Relaxed structures from a DFT study of SiH2Cl adsorbed on Co/Si-terminated CoSi2(110)

They can include metastable forms and reference structures, such as a clean host or a free molecule. Learned potentials proposed many of the starting structures, and made any amorphous part.

A slab (ClCo30H2Si61), relaxed in rev-vdW-DF2 with the first 54 atoms held:
94
Lattice="11.3475 0 0 -3.7825 10.6985 0 0 0 25" pbc="T T F"
Co 0 0 6
Si 6.935 0.446 6
Si 9.456 1.337 6
Co 5.043 1.783 6
Si 0.63 2.229 6
Si 3.152 3.12 6
Co -1.261 3.566 6
Si 5.674 4.012 6
Si 8.195 4.904 6
Co 3.783 5.349 6
Si -0.63 5.795 6
Si 1.891 6.687 6
Co -2.522 7.132 6
Si 4.413 7.578 6
Si 6.935 8.47 6
Co 2.522 8.915 6
Si -1.891 9.361 6
Si 0.63 10.253 6
Si 1.261 0.446 7.891
Co 8.195 0.892 7.891
Si 3.783 1.337 7.891
Si 6.304 2.229 7.891
Co 1.891 2.675 7.891
Si 8.826 3.12 7.891
Si 0 4.012 7.891
Co 6.935 4.458 7.891
Si 2.522 4.904 7.891
Si 5.043 5.795 7.891
Co 0.63 6.241 7.891
Si 7.565 6.687 7.891
Si -1.261 7.578 7.891
Co 5.674 8.024 7.891
Si 1.261 8.47 7.891
Si 3.782 9.361 7.891
Co -0.63 9.807 7.891
Si 6.304 10.253 7.891
Co 0 0 9.783
Si 6.935 0.446 9.783
Si 9.456 1.337 9.783
Co 5.043 1.783 9.783
Si 0.63 2.229 9.783
Si 3.152 3.12 9.783
Co -1.261 3.566 9.783
Si 5.674 4.012 9.783
Si 8.195 4.904 9.783
Co 3.783 5.349 9.783
Si -0.63 5.795 9.783
Si 1.891 6.687 9.783
Co -2.522 7.132 9.783
Si 4.413 7.578 9.783
Si 6.935 8.47 9.783
Co 2.522 8.915 9.783
Si -1.891 9.361 9.783
Si 0.63 10.253 9.783
Co 1.886 2.648 11.623
Co 0.644 6.244 11.617
Co -0.64 9.816 11.605
Si 1.23 0.43 11.743
Co 8.218 0.892 11.676
Si 3.794 1.335 11.707
Si 6.294 2.215 11.694
Si 8.829 3.142 11.667
Si 0.011 4.011 11.672
Co 6.919 4.46 11.666
Si 2.522 4.881 11.688
Si 5.024 5.791 11.692
Si 7.584 6.676 11.673
Si -1.258 7.58 11.681
Co 5.676 8.04 11.708
Si 1.254 8.481 11.691
Si 3.757 9.37 11.692
Si 6.338 10.286 11.739
Si 6.923 0.45 13.523
Co -1.234 3.576 13.519
Si 5.628 3.992 13.505
Si 8.246 4.92 13.501
Si -0.584 5.797 13.533
Si 4.307 7.54 13.478
Si 7.037 8.44 13.459
Si 9.384 1.395 13.582
Co 5.032 1.766 13.578
Si 0.668 2.252 13.563
Si 3.086 3.081 13.576
Co 3.753 5.325 13.561
Si 1.841 6.674 13.561
Co -2.489 7.129 13.555
Co 2.483 8.929 13.559
Si -1.785 9.358 13.576
Si 0.548 10.225 13.581
Co -3.724 10.642 13.723
H -3.448 10.537 15.291
Si 10.082 0.327 15.546
Cl 5.319 9.448 16.486
H 10.325 1.338 16.61

A slab (ClCo30H2Si61), relaxed in rev-vdW-DF2 with the first 54 atoms held:
94
Lattice="11.3475 0 0 -3.7825 10.6985 0 0 0 25" pbc="T T F"
Co 0 0 6
Si 6.935 0.446 6
Si 9.456 1.337 6
Co 5.043 1.783 6
Si 0.63 2.229 6
Si 3.152 3.12 6
Co -1.261 3.566 6
Si 5.674 4.012 6
Si 8.195 4.904 6
Co 3.783 5.349 6
Si -0.63 5.795 6
Si 1.891 6.687 6
Co -2.522 7.132 6
Si 4.413 7.578 6
Si 6.935 8.47 6
Co 2.522 8.915 6
Si -1.891 9.361 6
Si 0.63 10.253 6
Si 1.261 0.446 7.891
Co 8.195 0.892 7.891
Si 3.783 1.337 7.891
Si 6.304 2.229 7.891
Co 1.891 2.675 7.891
Si 8.826 3.12 7.891
Si 0 4.012 7.891
Co 6.935 4.458 7.891
Si 2.522 4.904 7.891
Si 5.043 5.795 7.891
Co 0.63 6.241 7.891
Si 7.565 6.687 7.891
Si -1.261 7.578 7.891
Co 5.674 8.024 7.891
Si 1.261 8.47 7.891
Si 3.782 9.361 7.891
Co -0.63 9.807 7.891
Si 6.304 10.253 7.891
Co 0 0 9.783
Si 6.935 0.446 9.783
Si 9.456 1.337 9.783
Co 5.043 1.783 9.783
Si 0.63 2.229 9.783
Si 3.152 3.12 9.783
Co -1.261 3.566 9.783
Si 5.674 4.012 9.783
Si 8.195 4.904 9.783
Co 3.783 5.349 9.783
Si -0.63 5.795 9.783
Si 1.891 6.687 9.783
Co -2.522 7.132 9.783
Si 4.413 7.578 9.783
Si 6.935 8.47 9.783
Co 2.522 8.915 9.783
Si -1.891 9.361 9.783
Si 0.63 10.253 9.783
Co 8.202 0.883 11.608
Co 1.892 2.664 11.624
Co 6.929 4.444 11.623
Si 1.211 0.456 11.742
Si 3.794 1.355 11.705
Si 6.301 2.21 11.704
Si 8.835 3.119 11.684
Si -0.004 3.994 11.685
Si 2.546 4.886 11.697
Si 5.041 5.798 11.686
Co 0.647 6.237 11.669
Si 7.569 6.658 11.658
Si -1.258 7.575 11.668
Co 5.683 8.042 11.666
Si 1.259 8.482 11.687
Si 3.767 9.37 11.699
Co -0.657 9.82 11.681
Si 6.335 10.267 11.746
Si 5.724 4.03 13.54
Si 8.182 4.876 13.543
Si -0.685 5.764 13.486
Si 1.939 6.704 13.508
Co 8.825 7.119 13.513
Si 4.409 7.573 13.524
Si -1.968 9.346 13.505
Si 0.664 10.271 13.508
Si 6.992 0.484 13.582
Si 9.334 1.36 13.555
Co 5.048 1.793 13.577
Si 0.699 2.294 13.574
Si 3.117 3.105 13.573
Co 10.093 3.539 13.559
Co 3.802 5.335 13.565
Si 6.896 8.385 13.579
Co 2.517 8.932 13.568
Co -0.03 0.094 13.732
H 0.016 0.358 15.308
Si 6.644 9.668 15.529
H 5.345 10.046 16.147
Cl 7.796 8.825 17.042

A slab (ClCo30H2Si61), relaxed in rev-vdW-DF2 with the first 54 atoms held:
94
Lattice="11.3475 0 0 -3.7825 10.6985 0 0 0 25" pbc="T T F"
Co 0 0 6
Si 6.935 0.446 6
Si 9.456 1.337 6
Co 5.043 1.783 6
Si 0.63 2.229 6
Si 3.152 3.12 6
Co -1.261 3.566 6
Si 5.674 4.012 6
Si 8.195 4.904 6
Co 3.783 5.349 6
Si -0.63 5.795 6
Si 1.891 6.687 6
Co -2.522 7.132 6
Si 4.413 7.578 6
Si 6.935 8.47 6
Co 2.522 8.915 6
Si -1.891 9.361 6
Si 0.63 10.253 6
Si 1.261 0.446 7.891
Co 8.195 0.892 7.891
Si 3.783 1.337 7.891
Si 6.304 2.229 7.891
Co 1.891 2.675 7.891
Si 8.826 3.12 7.891
Si 0 4.012 7.891
Co 6.935 4.458 7.891
Si 2.522 4.904 7.891
Si 5.043 5.795 7.891
Co 0.63 6.241 7.891
Si 7.565 6.687 7.891
Si -1.261 7.578 7.891
Co 5.674 8.024 7.891
Si 1.261 8.47 7.891
Si 3.782 9.361 7.891
Co -0.63 9.807 7.891
Si 6.304 10.253 7.891
Co 0 0 9.783
Si 6.935 0.446 9.783
Si 9.456 1.337 9.783
Co 5.043 1.783 9.783
Si 0.63 2.229 9.783
Si 3.152 3.12 9.783
Co -1.261 3.566 9.783
Si 5.674 4.012 9.783
Si 8.195 4.904 9.783
Co 3.783 5.349 9.783
Si -0.63 5.795 9.783
Si 1.891 6.687 9.783
Co -2.522 7.132 9.783
Si 4.413 7.578 9.783
Si 6.935 8.47 9.783
Co 2.522 8.915 9.783
Si -1.891 9.361 9.783
Si 0.63 10.253 9.783
Co 8.196 0.877 11.614
Co 6.95 4.451 11.636
Co -0.626 9.799 11.62
Si 1.256 0.423 11.695
Si 3.798 1.329 11.686
Si 6.3 2.223 11.682
Co 1.881 2.666 11.666
Si 8.844 3.109 11.697
Si -0.008 4.032 11.686
Si 2.517 4.902 11.668
Si 5.051 5.771 11.661
Co 0.642 6.271 11.661
Si 7.566 6.694 11.689
Si -1.28 7.582 11.705
Co 5.645 8.03 11.671
Si 1.294 8.501 11.746
Si 6.316 10.261 11.696
Si 3.741 9.351 11.754
Si 7.004 0.537 13.546
Si 0.585 2.216 13.501
Si 3.206 3.123 13.492
Si 5.681 4.003 13.529
Si 8.178 4.911 13.526
Co 3.779 5.337 13.515
Si -0.633 5.798 13.536
Si 1.924 6.7 13.527
Si 6.934 8.461 13.519
Si 9.42 1.326 13.564
Co 5.059 1.761 13.562
Co -1.26 3.574 13.563
Co 8.821 7.143 13.574
Si 4.492 7.532 13.585
Si -1.849 9.39 13.578
Si 0.532 10.261 13.569
Co 7.567 10.689 13.567
Co 2.473 9.007 13.737
H 2.199 9.116 15.308
Si 3.748 8.505 15.582
H 3.417 7.427 16.552
Cl 4.775 9.941 16.669

A slab (ClCo30H2Si61), relaxed in rev-vdW-DF2 with the first 54 atoms held:
94
Lattice="11.3475 0 0 -3.7825 10.6985 0 0 0 25" pbc="T T F"
Co 0 0 6
Si 6.935 0.446 6
Si 9.456 1.337 6
Co 5.043 1.783 6
Si 0.63 2.229 6
Si 3.152 3.12 6
Co -1.261 3.566 6
Si 5.674 4.012 6
Si 8.195 4.904 6
Co 3.783 5.349 6
Si -0.63 5.795 6
Si 1.891 6.687 6
Co -2.522 7.132 6
Si 4.413 7.578 6
Si 6.935 8.47 6
Co 2.522 8.915 6
Si -1.891 9.361 6
Si 0.63 10.253 6
Si 1.261 0.446 7.891
Co 8.195 0.892 7.891
Si 3.783 1.337 7.891
Si 6.304 2.229 7.891
Co 1.891 2.675 7.891
Si 8.826 3.12 7.891
Si 0 4.012 7.891
Co 6.935 4.458 7.891
Si 2.522 4.904 7.891
Si 5.043 5.795 7.891
Co 0.63 6.241 7.891
Si 7.565 6.687 7.891
Si -1.261 7.578 7.891
Co 5.674 8.024 7.891
Si 1.261 8.47 7.891
Si 3.782 9.361 7.891
Co -0.63 9.807 7.891
Si 6.304 10.253 7.891
Co 0 0 9.783
Si 6.935 0.446 9.783
Si 9.456 1.337 9.783
Co 5.043 1.783 9.783
Si 0.63 2.229 9.783
Si 3.152 3.12 9.783
Co -1.261 3.566 9.783
Si 5.674 4.012 9.783
Si 8.195 4.904 9.783
Co 3.783 5.349 9.783
Si -0.63 5.795 9.783
Si 1.891 6.687 9.783
Co -2.522 7.132 9.783
Si 4.413 7.578 9.783
Si 6.935 8.47 9.783
Co 2.522 8.915 9.783
Si -1.891 9.361 9.783
Si 0.63 10.253 9.783
Co 8.196 0.89 11.616
Co 1.9 2.673 11.595
Co 0.627 6.229 11.618
Co -0.642 9.81 11.614
Si 1.249 0.439 11.699
Si 3.791 1.336 11.708
Si 6.296 2.209 11.701
Si 8.867 3.126 11.728
Si -0.026 4.003 11.734
Co 6.947 4.449 11.69
Si 2.523 4.898 11.699
Si 5.039 5.792 11.691
Si 7.576 6.689 11.686
Si -1.262 7.579 11.686
Co 5.672 8.033 11.703
Si 1.25 8.467 11.695
Si 3.754 9.372 11.705
Si 6.321 10.262 11.694
Si 9.395 1.285 13.493
Si 0.754 2.243 13.501
Si 5.6 3.981 13.498
Si 8.274 4.928 13.512
Co -2.502 7.15 13.542
Si 4.317 7.553 13.49
Si 7.025 8.542 13.507
Si 6.962 0.458 13.57
Co 5.04 1.752 13.571
Si 3.1 3.083 13.596
Co 3.759 5.338 13.559
Si -0.58 5.811 13.566
Si 1.826 6.68 13.574
Co 2.483 8.935 13.567
Si -1.865 9.415 13.578
Si 0.537 10.222 13.571
Co -0.014 0.087 13.659
Co -1.227 3.506 13.673
Si -0.163 0.717 15.843
Cl -0.948 2.831 16.033
H 10.186 0.035 16.727
H 1.082 0.867 16.662

A slab (ClCo30H2Si61), relaxed in rev-vdW-DF2 with the first 54 atoms held:
94
Lattice="11.3475 0 0 -3.7825 10.6985 0 0 0 25" pbc="T T F"
Co 0 0 6
Si 6.935 0.446 6
Si 9.456 1.337 6
Co 5.043 1.783 6
Si 0.63 2.229 6
Si 3.152 3.12 6
Co -1.261 3.566 6
Si 5.674 4.012 6
Si 8.195 4.904 6
Co 3.783 5.349 6
Si -0.63 5.795 6
Si 1.891 6.687 6
Co -2.522 7.132 6
Si 4.413 7.578 6
Si 6.935 8.47 6
Co 2.522 8.915 6
Si -1.891 9.361 6
Si 0.63 10.253 6
Si 1.261 0.446 7.891
Co 8.195 0.892 7.891
Si 3.783 1.337 7.891
Si 6.304 2.229 7.891
Co 1.891 2.675 7.891
Si 8.826 3.12 7.891
Si 0 4.012 7.891
Co 6.935 4.458 7.891
Si 2.522 4.904 7.891
Si 5.043 5.795 7.891
Co 0.63 6.241 7.891
Si 7.565 6.687 7.891
Si -1.261 7.578 7.891
Co 5.674 8.024 7.891
Si 1.261 8.47 7.891
Si 3.782 9.361 7.891
Co -0.63 9.807 7.891
Si 6.304 10.253 7.891
Co 0 0 9.783
Si 6.935 0.446 9.783
Si 9.456 1.337 9.783
Co 5.043 1.783 9.783
Si 0.63 2.229 9.783
Si 3.152 3.12 9.783
Co -1.261 3.566 9.783
Si 5.674 4.012 9.783
Si 8.195 4.904 9.783
Co 3.783 5.349 9.783
Si -0.63 5.795 9.783
Si 1.891 6.687 9.783
Co -2.522 7.132 9.783
Si 4.413 7.578 9.783
Si 6.935 8.47 9.783
Co 2.522 8.915 9.783
Si -1.891 9.361 9.783
Si 0.63 10.253 9.783
Co 8.189 0.905 11.609
Co 6.937 4.455 11.609
Co 5.687 8.02 11.607
Si 1.234 0.447 11.703
Si 3.777 1.342 11.666
Si 6.296 2.232 11.702
Co 1.884 2.672 11.69
Si 8.828 3.126 11.709
Si -0.025 4.008 11.708
Si 2.524 4.923 11.676
Si 5.044 5.791 11.689
Co 0.618 6.231 11.653
Si 7.568 6.676 11.695
Si -1.277 7.559 11.699
Si 1.277 8.447 11.676
Si 3.798 9.37 11.671
Si 6.29 10.255 11.689
Co -0.63 9.804 11.767
Si 0.546 2.211 13.506
Si 3.225 3.163 13.467
Si -0.649 5.794 13.526
Si 1.918 6.7 13.518
Si 4.476 7.585 13.539
Co 2.575 8.914 13.518
Si -2.05 9.307 13.465
Si 0.771 10.288 13.485
Si 6.989 0.472 13.579
Si 9.363 1.327 13.575
Co 5.016 1.794 13.594
Co 10.052 3.572 13.587
Si 5.726 4.035 13.57
Si 8.101 4.862 13.577
Co 3.79 5.36 13.551
Co 8.796 7.093 13.571
Si 6.86 8.433 13.577
Co 7.502 10.696 13.566
Si 4.451 1.451 15.747
Cl 0.009 10.049 16.014
H 3.291 2.135 16.403
H 5.57 1.486 16.742
